Relaxed structures: P6322 CaTa4O11(11-20) on I41/amd CaCrO4(110)

1 cell of CaTa4O11(11-20) on 4 of CaCrO4(110), with [1-100] along [1-13]; the film is strained by +1.2% and −4.3% in the plane and +1.7% along its normal. The learned potential PET-MAD placed the film on the substrate, for up to three pairs of terminations. DFT then relaxed up to 6 Å on each side of the interface, with the rest of the substrate held and the rest of the film rigid, and the same atoms of each slab alone.

The strained slab of P6322 CaTa4O11(11-20) alone (12 Ca, 132 O and 48 Ta atoms), relaxed in r2SCAN+rVV10:
192
Lattice="0.553 10.6678 0 -11.9715 0 0 0 0 33.6" pbc="T T F"
O -1.722 1.106 6.825
O -3.264 7.653 6.838
Ta -2.745 1.045 8.214
O -4.677 1.131 8.155
O -0.311 7.715 8.168
Ta -2.245 7.776 8.227
O -8.518 4.39 8.304
O -10.451 2.157 8.493
O -6.543 6.584 8.483
O -2.221 9.756 8.639
O -7.141 1.899 8.745
O -9.841 6.904 8.756
Ta -8.825 2.683 9.043
O -2.562 2.869 9.039
Ta -8.175 6.088 9.047
O -6.393 9.997 9.146
O -2.382 6.037 9.155
O -10.001 9.476 9.152
Ta -5.704 0.976 9.729
Ta -11.254 7.87 9.736
Ta -8.191 9.725 9.659
Ca -11.621 0.843 10.027
Ca -5.38 7.908 10.007
O -2.008 0.824 10.112
O -9.105 0.853 10.133
O -7.849 7.922 10.121
O -3.061 8.064 10.086
O -0.32 9.308 10.529
O -4.133 10.227 10.544
O -4.558 2.246 10.784
O -0.383 6.623 10.833
Ta -2.618 2.655 10.901
O -8.669 3.114 10.903
O -8.324 5.68 10.917
Ta -2.231 9.765 10.916
Ta -2.35 6.406 11.038
O -2.483 4.476 11.3
O -6.782 1.101 11.5
O -0.717 2.475 11.513
O -4.281 6.344 11.541
O -10.169 7.756 11.51
O -8.166 9.717 11.655
Ta -8.579 1.032 12.096
Ta -8.382 7.719 12.092
O -10.5 1.306 12.151
O -6.464 7.446 12.152
O -2.216 8.311 12.314
O -2.782 0.264 12.438
Ta -8.489 4.374 12.404
O -10.388 4.091 12.635
O -6.579 4.65 12.612
Ta -11.625 2.572 13.114
Ca -5.452 2.568 13.067
O -2.975 2.617 13.108
O -1.994 6.115 13.148
Ca -11.481 6.173 13.089
Ta -5.36 6.165 13.114
O -8.103 2.598 13.21
O -8.879 6.149 13.207
O -0.629 4.091 13.782
O -4.368 4.646 13.789
O -8.661 0.362 13.935
O -8.307 8.37 13.934
Ta -2.499 4.365 14.137
O -0.737 1.293 14.16
O -4.26 7.442 14.16
Ta -2.637 0.942 14.31
Ta -2.359 7.789 14.31
O -4.539 1.083 14.703
O -0.457 7.649 14.703
O -2.223 9.7 14.652
O -10.506 2.379 14.784
O -8.482 4.366 14.822
O -6.465 6.357 14.779
Ta -8.626 2.464 15.183
Ta -8.344 6.265 15.183
O -6.74 2.076 15.275
O -10.227 6.659 15.274
Ta -8.207 9.699 15.373
O -2.578 3.037 15.543
O -2.416 5.693 15.544
O -10.115 9.423 15.705
O -6.298 9.976 15.702
Ca -11.659 0.822 16.32
O -9.078 0.807 16.313
Ta -5.673 0.821 16.293
O -2.282 0.797 16.319
Ta -11.295 7.914 16.295
O -7.89 7.924 16.314
Ca -5.311 7.91 16.323
O -2.716 7.936 16.319
O -0.352 9.425 16.937
O -4.091 9.98 16.943
O -8.583 3.036 17.088
O -8.384 5.696 17.089
O -4.537 2.108 17.314
O -0.46 6.627 17.314
Ta -2.223 9.699 17.291
Ta -2.636 2.455 17.464
Ta -2.361 6.276 17.464
O -2.499 4.367 17.807
O -6.742 1.023 17.933
O -0.734 2.315 17.857
O -4.262 6.417 17.858
O -10.229 7.713 17.938
O -8.205 9.7 17.977
Ta -8.621 0.931 18.337
Ta -8.349 7.798 18.337
O -10.504 1.325 18.429
O -6.464 7.41 18.429
Ta -8.483 4.365 18.528
O -2.693 0.359 18.698
O -2.301 8.371 18.697
O -10.392 4.089 18.859
O -6.574 4.642 18.856
Ta -11.572 2.58 19.449
Ta -5.397 6.155 19.448
O -8.166 2.591 19.468
Ca -5.587 2.576 19.477
O -2.992 2.602 19.474
O -8.802 6.141 19.467
O -2.006 6.131 19.474
Ca -11.383 6.155 19.475
O -0.629 4.091 20.091
O -4.368 4.646 20.097
O -8.661 0.362 20.243
O -8.307 8.37 20.242
Ta -2.499 4.365 20.446
O -0.737 1.293 20.468
O -4.26 7.442 20.469
Ta -2.637 0.942 20.619
Ta -2.359 7.789 20.618
O -4.539 1.083 21.012
O -0.457 7.649 21.012
O -2.223 9.7 20.961
O -10.538 2.321 21.066
O -8.482 4.366 21.131
O -6.433 6.419 21.062
Ta -8.681 2.437 21.538
Ta -8.286 6.272 21.542
O -6.771 2.145 21.644
O -10.193 6.586 21.644
Ta -8.208 9.692 21.692
O -6.233 9.985 21.841
O -2.566 3.034 21.911
O -2.43 5.691 21.914
O -10.18 9.411 21.851
Ca -11.662 0.75 22.453
Ta -5.743 0.756 22.526
Ta -11.225 7.968 22.53
Ca -5.31 7.977 22.457
O -2.26 0.77 22.611
O -2.735 7.957 22.612
O -9.147 0.678 22.701
O -7.814 8.056 22.709
O -9.064 3.17 23.282
O -7.895 5.555 23.286
O -0.362 9.379 23.321
O -4.08 10.019 23.322
O -4.596 2.141 23.564
O -0.403 6.588 23.568
Ta -2.768 2.277 23.789
Ta -2.231 6.449 23.791
Ta -2.221 9.696 23.829
O -6.852 1.024 24.14
O -0.594 2.252 24.131
O -4.4 6.478 24.137
O -10.116 7.696 24.141
O -2.5 4.366 24.244
Ta -8.48 4.358 24.672
O -2.688 0.543 24.938
O -2.305 8.183 24.939
O -8.217 9.698 25.064
O -10.599 4.212 25.166
O -6.362 4.511 25.162
Ta -8.324 0.851 25.37
Ta -8.646 7.871 25.373
Ta -11.557 2.717 25.592
Ta -5.411 6.009 25.594
Ca -5.684 2.252 25.693
O -8.095 2.849 25.747
O -8.87 5.872 25.742
Ca -11.286 6.465 25.692
O -10.339 1.358 25.828
O -3.426 2.773 25.8
O -1.575 5.952 25.807
O -6.629 7.368 25.829
Ta -2.5 4.362 26.213
O -7.208 0.648 26.724
O -9.764 8.066 26.726
O -0.898 3.41 26.849
O -4.103 5.312 26.854

The interface (44 Ca, 32 Cr, 260 O and 48 Ta atoms), relaxed in r2SCAN+rVV10:
384
Lattice="0.553 10.6678 0 -11.9715 0 0 0 0 53.76" pbc="T T F"
O -7.205 1.315 6.616
O -1.219 1.315 6.616
O -7.476 4.009 6.607
O -1.49 4.009 6.607
O -9.921 6.649 6.616
O -3.935 6.649 6.616
O -10.192 9.343 6.607
O -4.206 9.343 6.607
Cr -7.346 2.664 7.508
Cr -1.36 2.664 7.508
Cr -10.062 7.998 7.508
Cr -4.076 7.998 7.508
Ca -8.983 -0.001 7.684
Ca -2.997 -0.001 7.684
Ca -5.714 5.333 7.684
Ca 0.272 5.333 7.684
O -8.704 2.35 8.419
O -2.719 2.35 8.419
O -5.999 2.98 8.434
O -0.013 2.98 8.434
O -11.421 7.684 8.419
O -5.435 7.684 8.419
O -8.715 8.314 8.434
O -2.729 8.314 8.434
O -10.663 0.356 9.203
O -4.677 0.356 9.203
O -10.02 4.981 9.212
O -4.035 4.981 9.212
O -7.394 5.69 9.203
O -1.408 5.69 9.203
O -6.751 10.315 9.212
O -0.765 10.315 9.212
Cr -5.987 0 10.122
Cr -0.001 0 10.122
Ca -10.338 2.667 10.083
Ca -4.352 2.667 10.083
Cr -8.703 5.334 10.122
Cr -2.718 5.334 10.122
Ca -7.069 8.001 10.083
Ca -1.083 8.001 10.083
O -6.235 1.328 11.039
O -0.249 1.328 11.039
O -8.447 4.003 11.035
O -2.462 4.003 11.035
O -8.951 6.662 11.039
O -2.965 6.662 11.039
O -11.164 9.337 11.035
O -5.178 9.337 11.035
O -9.241 1.326 11.725
O -3.255 1.326 11.725
O -11.432 4.006 11.728
O -5.447 4.006 11.728
O -5.972 6.66 11.725
O 0.014 6.66 11.725
O -8.163 9.34 11.728
O -2.177 9.34 11.728
Cr -8.979 0 12.648
Cr -2.993 0 12.648
Ca -7.344 2.667 12.648
Ca -1.358 2.667 12.648
Cr -5.709 5.334 12.648
Cr 0.277 5.334 12.648
Ca -10.06 8.001 12.648
Ca -4.074 8.001 12.648
O -7.662 0.377 13.574
O -1.676 0.377 13.574
O -7.026 4.957 13.574
O -1.04 4.957 13.574
O -10.378 5.711 13.574
O -4.392 5.711 13.574
O -9.743 10.291 13.574
O -3.757 10.291 13.574
O -11.654 2.29 14.274
O -5.668 2.29 14.274
O -9.02 3.044 14.274
O -3.034 3.044 14.274
O -8.384 7.624 14.274
O -2.399 7.624 14.274
O -5.75 8.378 14.274
O 0.235 8.378 14.274
Ca -5.986 0 15.2
Ca 0 0 15.2
Cr -10.337 2.667 15.2
Cr -4.351 2.667 15.2
Ca -8.702 5.334 15.2
Ca -2.716 5.334 15.2
Cr -7.067 8.001 15.2
Cr -1.082 8.001 15.2
O -10.075 1.322 16.126
O -4.089 1.322 16.126
O -10.599 4.011 16.126
O -4.613 4.011 16.126
O -6.806 6.656 16.126
O -0.82 6.656 16.126
O -7.329 9.345 16.126
O -1.344 9.345 16.126
O -7.082 1.322 16.826
O -1.096 1.322 16.826
O -7.606 4.011 16.826
O -1.62 4.011 16.826
O -9.798 6.656 16.826
O -3.813 6.656 16.826
O -10.322 9.345 16.826
O -4.336 9.345 16.826
Ca -8.979 0 17.752
Ca -2.993 0 17.752
Cr -7.344 2.667 17.752
Cr -1.358 2.667 17.752
Ca -5.709 5.334 17.752
Ca 0.277 5.334 17.752
Cr -10.06 8.001 17.752
Cr -4.074 8.001 17.752
O -8.661 2.29 18.678
O -2.675 2.29 18.678
O -6.027 3.044 18.678
O -0.041 3.044 18.678
O -11.377 7.624 18.678
O -5.391 7.624 18.678
O -8.743 8.378 18.678
O -2.758 8.378 18.678
O -10.654 0.377 19.378
O -4.669 0.377 19.378
O -10.019 4.957 19.378
O -4.033 4.957 19.378
O -7.385 5.711 19.378
O -1.399 5.711 19.378
O -6.75 10.291 19.378
O -0.764 10.291 19.378
Cr -5.986 0 20.303
Cr 0 0 20.303
Ca -10.337 2.667 20.303
Ca -4.351 2.667 20.303
Cr -8.702 5.334 20.303
Cr -2.716 5.334 20.303
Ca -7.067 8.001 20.303
Ca -1.082 8.001 20.303
O -0.262 1.335 21.212
O -6.25 1.352 21.187
O -8.453 4.004 21.224
O -2.451 4.007 21.234
O -8.974 6.659 21.225
O -2.986 6.664 21.215
O -11.169 9.334 21.224
O -5.175 9.359 21.25
O -3.28 1.339 21.944
O -5.445 4.082 21.85
O -5.939 6.758 21.948
O -2.203 9.326 21.931
O -8.209 9.366 21.851
O -9.299 1.36 21.985
O -11.454 3.958 21.957
O -0.04 6.622 22.015
Ca -7.305 2.679 22.745
Ca -1.396 2.617 22.793
Cr -5.643 5.397 22.807
Cr -8.431 10.655 22.835
Cr -11.675 5.283 22.896
Ca -10.108 8.013 22.863
Ca -4.042 8.052 22.93
Cr -2.445 10.664 22.862
O -7.629 0.329 23.701
O -1.68 0.369 23.713
O -10.315 5.655 23.728
O -4.3 5.745 23.688
O -6.905 5.043 23.771
O -9.674 10.215 23.799
O -3.741 10.28 23.824
O -0.928 4.862 23.904
O -5.582 2.216 24.226
O -8.317 7.655 24.378
O -2.923 3.003 24.475
O -2.268 7.672 24.51
O -8.54 3.107 24.602
O -11.545 8.15 24.81
O -5.699 8.341 24.83
Cr -4.348 2.631 25.218
Ca -8.633 5.415 25.25
Ca -2.708 5.399 25.334
Ca -6.06 0.054 25.366
Cr -7.191 8.083 25.506
O -10.517 1.647 25.598
Cr -1.04 8.065 25.561
Cr -9.261 2.562 25.984
O -4.704 4.037 26.051
O -4.213 1.387 26.215
O -7.592 9.499 26.185
Ca -10.256 9.928 26.192
O -1.284 9.44 26.294
O -7.238 6.817 26.563
O -9.694 3.95 26.707
O -1.116 6.789 26.686
O -8.111 1.758 26.951
O -2.967 5.203 27.59
O -10.088 8.318 27.666
O -6.574 3.806 27.909
O -11.07 0.334 27.995
Ta -4.726 4.363 28.143
O -3.951 2.682 28.598
O -5.268 6.087 28.639
O -11.283 2.718 28.699
Ta -1.595 6.237 28.676
O -10.068 5.945 28.841
Ta -7.778 2.543 28.899
Ca -1.65 2.506 28.9
O -0.639 4.719 28.938
Ca -7.627 6.014 28.888
O -0.43 7.575 29.306
O -4.993 0.509 29.384
Ta -10.374 7.906 29.397
O -4.179 8.159 29.37
O -8.749 3.969 29.495
O -8.816 1.109 29.557
Ta -10.84 0.964 29.687
Ta -10.735 4.328 29.698
O -8.536 7.732 30.063
O -0.74 0.939 30.203
O -4.653 4.319 30.171
O -2.576 6.174 30.246
O -10.389 9.65 30.214
O -6.667 2.428 30.346
Ta -4.366 9.64 30.485
Ta -4.664 2.254 30.581
Ta -4.578 6.364 30.606
O -6.457 6.45 30.824
O -2.813 2.11 30.851
O -10.576 2.858 31.013
O -6.244 9.285 31.012
O -2.485 9.933 31.038
O -11.207 5.358 31.16
O -10.822 7.752 31.66
Ta -7.485 7.857 31.742
Ca -7.817 0.649 31.84
O -10.396 0.652 31.769
O -5.192 0.706 31.754
Ta -1.84 0.654 31.816
Ca -1.453 7.843 31.8
O -4.077 7.894 31.754
O -4.739 2.963 32.465
O -4.54 5.651 32.484
O -8.432 9.338 32.477
O -0.308 9.809 32.453
O -8.643 6.476 32.613
Ta -10.364 9.532 32.616
O -0.709 1.993 32.745
Ta -10.761 2.276 32.919
Ta -10.548 6.141 32.88
O -8.854 2.206 33.276
O -10.595 4.227 33.295
O -0.44 6.369 33.326
O -2.89 0.88 33.421
O -6.436 7.621 33.366
O -4.413 9.605 33.503
Ta -4.801 0.829 33.748
Ta -4.53 7.696 33.748
O -6.684 1.223 33.839
O -2.645 7.308 33.839
Ta -4.664 4.262 33.938
O -10.845 0.257 34.108
O -10.454 8.268 34.108
O -6.572 3.987 34.269
O -2.755 4.54 34.267
O -11.145 2.499 34.884
Ta -7.753 2.478 34.859
O -4.347 2.488 34.879
Ca -1.768 2.474 34.888
O -10.158 6.028 34.884
O -4.982 6.039 34.878
Ca -7.563 6.053 34.885
Ta -1.578 6.053 34.858
O -8.781 3.989 35.501
O -0.548 4.544 35.508
O -4.841 0.259 35.654
O -4.488 8.267 35.653
O -8.889 1.191 35.879
Ta -10.652 4.263 35.856
O -0.441 7.339 35.879
Ta -10.789 0.84 36.029
Ta -10.512 7.687 36.029
O -0.72 0.981 36.422
O -8.61 7.547 36.422
O -10.375 9.598 36.371
O -6.687 2.277 36.503
O -4.663 4.264 36.541
O -2.646 6.255 36.498
Ta -4.806 2.362 36.902
Ta -4.525 6.163 36.902
O -2.921 1.974 36.994
O -6.408 6.557 36.993
Ta -4.387 9.596 37.092
O -10.73 2.934 37.262
O -10.569 5.59 37.263
O -6.296 9.321 37.424
O -2.478 9.874 37.421
O -10.435 0.694 38.038
Ca -7.84 0.719 38.039
O -5.259 0.705 38.032
Ta -1.854 0.719 38.012
O -10.868 7.833 38.038
Ta -7.476 7.812 38.014
O -4.071 7.822 38.033
Ca -1.492 7.807 38.042
O -8.504 9.323 38.656
O -0.272 9.878 38.662
O -4.764 2.933 38.807
O -4.565 5.593 38.808
O -0.717 2.006 39.033
O -8.613 6.525 39.033
Ta -10.375 9.597 39.01
Ta -10.788 2.353 39.183
Ta -10.513 6.174 39.183
O -10.652 4.264 39.526
O -8.886 2.213 39.576
O -0.443 6.315 39.577
O -2.922 0.921 39.652
O -6.41 7.611 39.657
O -4.386 9.598 39.696
Ta -4.801 0.829 40.056
O -6.684 1.223 40.148
O -2.645 7.308 40.148
Ta -4.53 7.696 40.056
Ta -4.664 4.262 40.247
O -10.845 0.257 40.417
O -10.454 8.268 40.416
O -6.572 3.987 40.578
O -2.755 4.54 40.575
O -11.213 2.486 41.18
Ta -7.733 2.483 41.178
O -4.327 2.484 41.201
O -10.105 6.014 41.182
Ta -1.617 6.049 41.191
Ca -1.822 2.446 41.261
O -4.976 6.026 41.259
Ca -7.478 6.068 41.265
O -8.788 4.016 41.738
O -0.545 4.511 41.717
O -4.617 8.418 41.908
O -4.769 0.316 42.063
O -8.878 1.191 42.089
Ta -10.66 4.239 42.055
O -0.426 7.319 42.112
Ta -10.731 0.915 42.293
Ta -10.544 7.582 42.285
O -10.297 9.566 42.695
O -6.687 2.454 42.776
O -2.648 6.06 42.796
O -0.604 0.895 42.957
O -4.619 4.111 43.014
O -8.676 7.455 42.958
Ta -4.884 2.173 43.234
O -2.853 2.003 43.447
Ta -4.449 5.898 43.391
Ta -4.455 9.517 43.449
O -10.582 2.894 43.474
O -10.766 5.538 43.496
O -6.387 6.377 43.538
O -6.363 9.05 43.94
O -2.484 10 43.941
O -3.788 7.781 44.204
O -5.724 0.577 44.255
O -10.207 0.667 44.285
O -11.007 7.804 44.281
Ta -1.901 0.788 44.533
Ta -7.442 7.581 44.572
Ta -10.343 9.569 44.689
O -4.83 2.558 45.136
O -4.386 5.725 45.283
Ta -10.756 2.398 45.399
Ta -10.566 5.994 45.391
O -0.02 9.996 45.449
O -0.561 1.964 45.524
O -8.735 9.095 45.497
O -8.791 6.469 45.567
Ca -1.388 8.109 45.583
O -4.417 9.527 45.744
Ca -7.95 0.32 45.768
Ta -4.841 0.845 46.025
O -10.623 4.198 45.97
Ta -4.468 7.545 46.031
O -2.916 0.854 46.194
O -6.393 7.501 46.214
O 0.179 6.772 46.461
O -9.632 1.577 46.555
O -3.033 7.531 47.096
O -6.225 0.948 47.156

The strained slab of P6322 CaTa4O11(11-20) alone (12 Ca, 132 O and 48 Ta atoms), relaxed in r2SCAN+rVV10:
192
Lattice="0.553 10.6678 0 -11.9715 0 0 0 0 33.6" pbc="T T F"
O -3.615 2.888 7.066
O -2.7 5.383 7.117
O -6.392 4.09 7.357
O -10.125 10.616 7.382
Ta -4.472 4.419 7.452
O -11.618 5.301 7.514
O -9.656 7.268 7.577
O -11.262 2.512 7.969
Ca -1.631 2.347 8.082
O -4.959 6.275 8.134
Ca -7.626 6.286 8.159
Ta -1.323 5.808 8.334
O -8.883 4.2 8.374
O -5.825 1.76 8.529
O -4.388 9.279 8.518
Ta -7.481 2.817 8.606
O -0.455 7.5 8.85
Ta -10.7 0.783 8.896
Ta -10.791 4.16 8.878
O -8.7 1.407 8.955
Ta -10.476 7.695 9.119
O -0.983 4.237 9.3
O -4.357 4.184 9.382
O -0.682 0.856 9.5
O -10.305 9.551 9.719
O -2.587 6.345 9.774
O -8.615 7.52 9.792
O -3.091 1.853 9.9
Ta -4.499 6.15 10
Ta -4.887 2.346 10.106
O -10.596 5.743 10.111
O -6.382 6.479 10.238
Ta -4.42 9.553 10.226
O -6.881 3.222 10.274
O -10.645 3.037 10.423
O -6.361 9.276 10.544
O -2.509 9.916 10.541
O -5.4 0.701 11.001
O -10.342 0.719 11.138
Ta -1.813 0.698 11.057
O -4.174 7.804 11.076
O -10.941 7.818 11.226
Ta -7.458 7.803 11.228
Ca -1.403 7.882 11.191
Ca -7.961 0.618 11.322
O -4.559 5.441 11.838
O -0.311 9.926 11.835
O -4.751 2.865 11.962
O -8.455 9.298 11.984
O -0.747 2.028 12.091
Ta -10.353 9.609 12.055
Ta -10.795 2.344 12.249
O -8.604 6.459 12.216
Ta -10.503 6.183 12.287
O -10.671 4.294 12.573
O -2.972 0.959 12.676
O -8.902 2.252 12.729
O -0.448 6.29 12.709
O -4.401 9.612 12.821
O -6.4 7.589 12.882
Ta -4.8 0.846 13.167
Ta -4.529 7.714 13.167
O -6.683 1.241 13.259
O -2.643 7.326 13.259
Ta -4.663 4.28 13.358
O -10.844 0.274 13.528
O -10.453 8.286 13.527
O -6.571 4.005 13.689
O -2.754 4.558 13.686
O -11.143 2.517 14.303
Ta -7.752 2.496 14.279
O -4.346 2.506 14.298
Ca -1.767 2.491 14.307
O -10.157 6.046 14.304
Ca -7.562 6.071 14.305
O -4.981 6.057 14.297
Ta -1.577 6.07 14.277
O -8.78 4.007 14.921
O -0.547 4.562 14.927
O -4.84 0.277 15.073
O -4.487 8.285 15.072
O -8.888 1.209 15.298
Ta -10.65 4.281 15.276
O -0.44 7.357 15.299
Ta -10.788 0.858 15.449
Ta -10.511 7.705 15.448
O -0.718 0.999 15.842
O -8.609 7.564 15.841
O -10.374 9.616 15.791
O -6.686 2.295 15.922
O -2.645 6.273 15.918
O -4.662 4.282 15.961
Ta -4.805 2.38 16.322
Ta -4.524 6.18 16.322
O -2.92 1.992 16.413
O -6.407 6.575 16.413
Ta -4.386 9.614 16.512
O -10.729 2.952 16.681
O -10.568 5.608 16.683
O -6.295 9.339 16.843
O -2.477 9.892 16.841
Ta -1.853 0.736 17.432
Ta -7.475 7.83 17.433
O -10.434 0.712 17.458
Ca -7.839 0.737 17.459
O -5.258 0.723 17.452
O -4.069 7.84 17.453
Ca -1.49 7.825 17.462
O -10.867 7.851 17.458
O -8.503 9.341 18.075
O -0.271 9.896 18.082
O -4.763 2.951 18.227
O -4.564 5.611 18.228
Ta -10.374 9.614 18.43
O -0.716 2.023 18.453
O -8.612 6.543 18.453
Ta -10.787 2.371 18.603
Ta -10.512 6.192 18.603
O -10.651 4.282 18.945
O -8.885 2.23 18.996
O -0.442 6.333 18.996
O -2.921 0.939 19.072
O -6.409 7.629 19.077
O -4.385 9.615 19.115
Ta -4.8 0.846 19.476
Ta -4.529 7.714 19.476
O -6.683 1.241 19.567
O -2.643 7.326 19.567
Ta -4.663 4.28 19.666
O -10.844 0.274 19.837
O -10.453 8.286 19.836
O -6.571 4.005 19.998
O -2.754 4.558 19.995
O -11.212 2.503 20.599
Ta -7.732 2.501 20.597
O -4.326 2.502 20.62
O -10.104 6.031 20.601
Ta -1.616 6.067 20.611
Ca -1.821 2.464 20.681
O -4.974 6.044 20.679
Ca -7.477 6.086 20.685
O -0.543 4.529 21.137
O -8.787 4.034 21.158
O -4.616 8.435 21.328
O -4.768 0.334 21.482
O -8.877 1.209 21.508
Ta -10.659 4.256 21.475
O -0.425 7.337 21.532
Ta -10.73 0.933 21.713
Ta -10.543 7.599 21.705
O -10.296 9.584 22.114
O -6.686 2.471 22.196
O -2.647 6.078 22.215
O -0.603 0.912 22.376
O -4.618 4.129 22.434
O -8.675 7.473 22.378
Ta -4.883 2.191 22.654
Ta -4.447 5.916 22.81
O -2.852 2.021 22.866
O -10.581 2.912 22.894
O -10.765 5.556 22.916
Ta -4.454 9.535 22.869
O -6.386 6.394 22.958
O -6.362 9.068 23.36
O -2.483 10.018 23.361
O -3.787 7.798 23.624
O -5.723 0.595 23.674
O -10.206 0.685 23.705
O -11.006 7.822 23.701
Ta -1.9 0.806 23.953
Ta -7.441 7.599 23.991
Ta -10.342 9.587 24.108
O -4.829 2.576 24.555
O -4.385 5.742 24.702
Ta -10.755 2.416 24.818
Ta -10.565 6.012 24.811
O -0.56 1.982 24.943
O -8.734 9.113 24.917
O -0.018 10.014 24.869
O -8.79 6.487 24.986
Ca -1.387 8.127 25.003
Ca -7.949 0.338 25.187
O -4.416 9.545 25.164
Ta -4.84 0.863 25.445
O -10.622 4.216 25.389
Ta -4.467 7.562 25.451
O -2.915 0.872 25.614
O -6.392 7.519 25.634
O 0.18 6.79 25.881
O -9.631 1.595 25.974
O -3.032 7.549 26.515
O -6.224 0.966 26.575
